Relaxed surfaces of NbMo (Fd-3m)

Miller indices refer to the conventional cell with roughly a = 6.4 Å. A slab's termination, or an adsorbate's site, needn't be the most stable one. Unless it was free, the lattice is the bulk crystal's, which may come from another functional.

A (110) slab (8 Mo and 8 Nb atoms), relaxed in r2SCAN:
16
Lattice="4.5485 0 0 0 6.4326 0 0 0 21.6028" pbc="T T F"
Nb 2.274 1.632 7.377
Nb 0 6.409 7.377
Mo 0 3.223 7.535
Mo 2.274 4.818 7.535
Mo 2.274 0.007 9.618
Mo 0 1.601 9.618
Nb 2.274 3.213 9.68
Nb 0 4.827 9.68
Nb 2.274 1.611 11.923
Nb 0 6.43 11.923
Mo 0 3.223 11.985
Mo 2.274 4.818 11.985
Mo 2.274 0.007 14.068
Mo 0 1.601 14.068
Nb 2.274 3.193 14.226
Nb 0 4.848 14.226

A (110) slab with C added as an adsorbate (1 C, 16 Mo and 16 Nb atoms), relaxed in r2SCAN with the first 16 atoms held:
33
Lattice="4.5485 6.4326 0 -4.5485 6.4326 0 0 0 21.6028" pbc="T T F"
Nb 0 6.409 6.127
Nb -2.274 8.064 6.127
Nb 2.274 8.064 6.127
Nb 0 12.842 6.127
Mo 0 3.223 6.285
Mo -2.274 4.818 6.285
Mo 2.274 4.818 6.285
Mo 0 9.656 6.285
Mo 0 1.601 8.368
Nb 0 4.827 8.43
Mo -2.274 6.439 8.368
Mo 2.274 6.439 8.368
Mo 0 8.034 8.368
Nb -2.274 9.646 8.43
Nb 2.274 9.646 8.43
Nb 0 11.26 8.43
Nb 2.274 7.981 10.632
Nb -2.274 8.089 10.621
Mo -0.014 3.213 10.738
Nb -4.526 6.415 10.677
Nb -0.022 6.415 10.677
Mo 0.014 9.645 10.738
Mo -2.274 4.797 10.784
Mo 2.274 4.806 10.76
Mo 0.022 1.577 12.835
Mo -0.021 8.01 12.835
Mo 2.274 6.336 12.852
Mo -2.274 6.776 12.868
Nb 2.274 3.26 13.027
Nb -0.085 4.82 12.974
Nb 2.274 9.253 13.041
Nb 0.085 11.253 12.974
C -2.274 4.838 13.218

A (110) slab with C added as an adsorbate (1 C, 16 Mo and 16 Nb atoms), relaxed in r2SCAN with the first 16 atoms held:
33
Lattice="4.5485 6.4326 0 -4.5485 6.4326 0 0 0 21.6028" pbc="T T F"
Nb 0 6.409 6.127
Nb -2.274 8.064 6.127
Nb 2.274 8.064 6.127
Nb 0 12.842 6.127
Mo 0 3.223 6.285
Mo -2.274 4.818 6.285
Mo 2.274 4.818 6.285
Mo 0 9.656 6.285
Mo 0 1.601 8.368
Nb 0 4.827 8.43
Mo -2.274 6.439 8.368
Mo 2.274 6.439 8.368
Mo 0 8.034 8.368
Nb -2.274 9.646 8.43
Nb 2.274 9.646 8.43
Nb 0 11.26 8.43
Mo 0 3.28 10.672
Mo -2.288 4.813 10.745
Mo 2.288 4.813 10.745
Nb 0 6.416 10.693
Nb -2.292 8.035 10.678
Nb 2.292 8.035 10.678
Mo 0 9.584 10.685
Nb 0 12.849 10.722
Mo 0 1.972 12.848
Mo -2.38 6.421 12.822
Mo 2.379 6.421 12.822
Mo 0 7.925 12.853
Nb 0 4.925 13.038
Nb -2.287 9.615 12.991
Nb 2.287 9.615 12.991
Nb 0 10.884 13.013
C -0.001 0.033 13.16

A (110) slab (16 Mo and 16 Nb atoms), relaxed in r2SCAN with the first 16 atoms held:
32
Lattice="4.5485 6.4326 0 -4.5485 6.4326 0 0 0 21.6028" pbc="T T F"
Nb 0 6.409 6.127
Nb -2.274 8.064 6.127
Nb 2.274 8.064 6.127
Nb 0 12.842 6.127
Mo 0 3.223 6.285
Mo -2.274 4.818 6.285
Mo 2.274 4.818 6.285
Mo 0 9.656 6.285
Mo 0 1.601 8.368
Nb 0 4.827 8.43
Mo -2.274 6.439 8.368
Mo 2.274 6.439 8.368
Mo 0 8.034 8.368
Nb -2.274 9.646 8.43
Nb 2.274 9.646 8.43
Nb 0 11.26 8.43
Mo 0 3.222 10.74
Mo -2.274 4.815 10.741
Mo 2.274 4.816 10.741
Nb -0.001 6.428 10.675
Nb -2.274 8.043 10.675
Nb 2.274 8.043 10.676
Mo 0 9.655 10.74
Nb 0.002 12.86 10.675
Mo 0.002 1.595 12.822
Mo -2.274 6.435 12.823
Mo 2.274 6.437 12.819
Mo -0.001 8.028 12.822
Nb -0.002 4.844 12.982
Nb -2.274 9.62 12.982
Nb 2.274 9.619 12.985
Nb 0.002 11.276 12.982

A (110) slab with O added as an adsorbate (16 Mo, 16 Nb and 1 O atoms), relaxed in r2SCAN with the first 16 atoms held:
33
Lattice="4.5485 6.4326 0 -4.5485 6.4326 0 0 0 21.6028" pbc="T T F"
Nb 0 6.409 6.127
Nb -2.274 8.064 6.127
Nb 2.274 8.064 6.127
Nb 0 12.842 6.127
Mo 0 3.223 6.285
Mo -2.274 4.818 6.285
Mo 2.274 4.818 6.285
Mo 0 9.656 6.285
Mo 0 1.601 8.368
Nb 0 4.827 8.43
Mo -2.274 6.439 8.368
Mo 2.274 6.439 8.368
Mo 0 8.034 8.368
Nb -2.274 9.646 8.43
Nb 2.274 9.646 8.43
Nb 0 11.26 8.43
Nb -2.274 8.072 10.646
Mo -0.002 3.224 10.747
Mo -2.274 4.817 10.729
Nb -4.535 6.429 10.686
Nb -0.013 6.429 10.686
Nb 2.274 8.018 10.661
Mo 0.002 9.656 10.747
Mo 2.274 4.819 10.758
Mo 0.022 1.593 12.824
Mo 2.274 6.436 12.827
Mo -0.022 8.026 12.824
Mo -2.274 6.463 12.878
Nb -0.013 4.847 13.021
Nb -2.274 9.625 12.989
Nb 2.274 9.618 12.992
Nb 0.013 11.28 13.021
O -2.274 4.86 14.096

A (110) slab with O added as an adsorbate (16 Mo, 16 Nb and 1 O atoms), relaxed in r2SCAN with the first 16 atoms held:
33
Lattice="4.5485 6.4326 0 -4.5485 6.4326 0 0 0 21.6028" pbc="T T F"
Nb 0 6.409 6.127
Nb -2.274 8.064 6.127
Nb 2.274 8.064 6.127
Nb 0 12.842 6.127
Mo 0 3.223 6.285
Mo -2.274 4.818 6.285
Mo 2.274 4.818 6.285
Mo 0 9.656 6.285
Mo 0 1.601 8.368
Nb 0 4.827 8.43
Mo -2.274 6.439 8.368
Mo 2.274 6.439 8.368
Mo 0 8.034 8.368
Nb -2.274 9.646 8.43
Nb 2.274 9.646 8.43
Nb 0 11.26 8.43
Mo 0.004 3.22 10.742
Mo -2.275 4.816 10.744
Mo 2.277 4.818 10.741
Nb -4.545 6.431 10.68
Nb -0.009 6.429 10.685
Nb 2.273 8.031 10.663
Nb -2.274 8.058 10.652
Mo -0.007 9.652 10.742
Mo 0.021 1.567 12.824
Mo 2.257 6.457 12.829
Mo -0.015 8.041 12.816
Mo -2.275 6.424 12.883
Nb -2.272 3.218 13.005
Nb 0.06 4.844 12.994
Nb -2.295 9.599 12.986
Nb -0.047 11.282 13.029
O -2.71 4.849 14.109

A (110) slab with O added as an adsorbate (16 Mo, 16 Nb and 1 O atoms), relaxed in r2SCAN with the first 16 atoms held:
33
Lattice="4.5485 6.4326 0 -4.5485 6.4326 0 0 0 21.6028" pbc="T T F"
Nb 0 6.409 6.127
Nb -2.274 8.064 6.127
Nb 2.274 8.064 6.127
Nb 0 12.842 6.127
Mo 0 3.223 6.285
Mo -2.274 4.818 6.285
Mo 2.274 4.818 6.285
Mo 0 9.656 6.285
Mo 0 1.601 8.368
Nb 0 4.827 8.43
Mo -2.274 6.439 8.368
Mo 2.274 6.439 8.368
Mo 0 8.034 8.368
Nb -2.274 9.646 8.43
Nb 2.274 9.646 8.43
Nb 0 11.26 8.43
Mo -0.009 3.23 10.749
Mo -2.269 4.812 10.716
Mo 2.279 4.819 10.731
Nb -0.004 6.426 10.687
Nb -2.277 8.042 10.696
Nb 2.278 8.043 10.657
Mo 0.005 9.661 10.74
Nb 0.004 12.857 10.681
Mo 2.294 6.424 12.827
Mo 0.119 8.039 12.805
Mo -0.103 1.588 12.869
Mo -2.287 6.457 12.894
Nb -2.273 3.222 12.983
Nb -0.017 4.849 12.971
Nb -2.272 9.568 13.025
Nb 0.018 11.287 12.976
O -2.931 7.985 14.069
